Relaxed crystal structures

Na3TiF8 (Cmcm), relaxed in r2SCAN:
{"group": "Cmcm", "cell": {"a": 7.162, "b": 13.702, "c": 6.508}, "sites": [["Na", "4c", 0, 0.1772, 0.25], ["Na", "8g", 0.2488, 0.9061, 0.25], ["Ti", "4c", 0, 0.6542, 0.25], ["F", "8f", 0, 0.0709, 0.5277], ["F", "8f", 0, 0.345, 0.0398], ["F", "8g", 0.1844, 0.56, 0.25], ["F", "8g", 0.1902, 0.7482, 0.25]]}

CsTiF4 (P4/nmm), relaxed in r2SCAN:
{"group": "P4/nmm", "origin": 2, "cell": {"a": 7.982, "c": 6.46}, "sites": [["Cs", "2b", 0.75, 0.25, 0.5], ["Cs", "2c", 0.25, 0.25, 0.4371], ["Ti", "4d", 0, 0, 0], ["F", "8i", 0.25, -0.0047, 0.0599], ["F", "8j", 0.9637, 0.9637, 0.2849]]}

CsTiF4 (Imma), relaxed in r2SCAN:
{"group": "Imma", "cell": {"a": 8.266, "b": 6.27, "c": 18.047}, "sites": [["Cs", "8i", 0.2608, 0.25, 0.891], ["Ti", "4e", 0, 0.25, 0.2534], ["Ti", "4e", 0, 0.25, 0.0743], ["F", "4a", 0, 0, 0], ["F", "4c", 0.25, 0.25, 0.25], ["F", "8h", 0, 0.0473, 0.1606], ["F", "8h", 0, 0.0023, 0.3101], ["F", "8i", 0.2257, 0.25, 0.0647]]}

RbTiF4 (Imma), relaxed in r2SCAN:
{"group": "Imma", "cell": {"a": 8.117, "b": 6.011, "c": 17.534}, "sites": [["Rb", "8i", 0.2591, 0.25, 0.8928], ["Ti", "4e", 0, 0.25, 0.2586], ["Ti", "4e", 0, 0.25, 0.0774], ["F", "4a", 0, 0, 0], ["F", "4c", 0.25, 0.25, 0.25], ["F", "8h", 0, 0.0329, 0.1643], ["F", "8h", 0, 0.9956, 0.3194], ["F", "8i", 0.23, 0.25, 0.0664]]}

CsTi2F9 (Imma), relaxed in r2SCAN:
{"group": "Imma", "cell": {"a": 7.65, "b": 10.354, "c": 10.535}, "sites": [["Cs", "4e", 0, 0.25, 0.6732], ["Ti", "4e", 0, 0.25, 0.2749], ["Ti", "4a", 0, 0, 0], ["F", "4c", 0.25, 0.25, 0.25], ["F", "8h", 0, 0.1253, 0.1383], ["F", "8h", 0, 0.1239, 0.3869], ["F", "16j", 0.1683, 0.093, 0.9151]]}

CsTi2F9 (P4/mmm), relaxed in r2SCAN:
{"group": "P4/mmm", "cell": {"a": 7.93, "c": 7.919}, "sites": [["Cs", "2e", 0, 0.5, 0.5], ["Ti", "1a", 0, 0, 0], ["Ti", "2f", 0, 0.5, 0], ["Ti", "1b", 0, 0, 0.5], ["F", "4l", 0.2359, 0, 0], ["F", "2g", 0, 0, 0.2408], ["F", "4k", 0.1621, 0.1621, 0.5], ["F", "8t", 0.1606, 0.5, 0.163]]}

KTi2F9 (P4/mmm), relaxed in r2SCAN:
{"group": "P4/mmm", "cell": {"a": 7.778, "c": 7.677}, "sites": [["K", "2e", 0, 0.5, 0.5], ["Ti", "1a", 0, 0, 0], ["Ti", "2f", 0, 0.5, 0], ["Ti", "1b", 0, 0, 0.5], ["F", "4l", 0.2384, 0, 0], ["F", "2g", 0, 0, 0.243], ["F", "4k", 0.1661, 0.1661, 0.5], ["F", "8t", 0.1614, 0.5, 0.1716]]}

CsTiF4 (Cmmm), relaxed in r2SCAN:
{"group": "Cmmm", "cell": {"a": 18.077, "b": 6.219, "c": 8.199}, "sites": [["Cs", "8o", 0.3559, 0, 0.2679], ["Ti", "2a", 0, 0, 0], ["Ti", "4g", 0.1749, 0, 0], ["Ti", "2d", 0, 0, 0.5], ["F", "4e", 0.25, 0.25, 0], ["F", "8p", 0.0884, 0.2104, 0], ["F", "4k", 0, 0, 0.2419], ["F", "8q", 0.0722, 0.2215, 0.5], ["F", "8o", 0.184, 0, 0.2262]]}

TlTiF4 (Imma), relaxed in r2SCAN:
{"group": "Imma", "cell": {"a": 8.054, "b": 5.897, "c": 17.845}, "sites": [["Tl", "8i", 0.267, 0.25, 0.8917], ["Ti", "4e", 0, 0.25, 0.2564], ["Ti", "4e", 0, 0.25, 0.0774], ["F", "4a", 0, 0, 0], ["F", "4c", 0.25, 0.25, 0.25], ["F", "8h", 0, 0.0297, 0.1647], ["F", "8h", 0, 0.9905, 0.3172], ["F", "8i", 0.2324, 0.25, 0.0714]]}

Cs3Ti4F16 (C2/m), relaxed in r2SCAN:
{"group": "C2/m", "cell": {"a": 17.749, "b": 6.389, "c": 7.934, "beta": 107.14}, "sites": [["Cs", "2a", 0, 0, 0], ["Cs", "4i", 0.1762, 0, 0.59], ["Ti", "4i", 0.3199, 0, 0.0835], ["Ti", "4i", 0.4926, 0, 0.7411], ["F", "2b", 0, 0.5, 0], ["F", "2d", 0, 0.5, 0.5], ["F", "4e", 0.25, 0.25, 0], ["F", "4i", 0.2912, 0, 0.2919], ["F", "4i", 0.3341, 0, 0.8636], ["F", "8j", 0.0677, 0.2618, 0.3085], ["F", "8j", 0.0898, 0.3042, 0.8141]]}
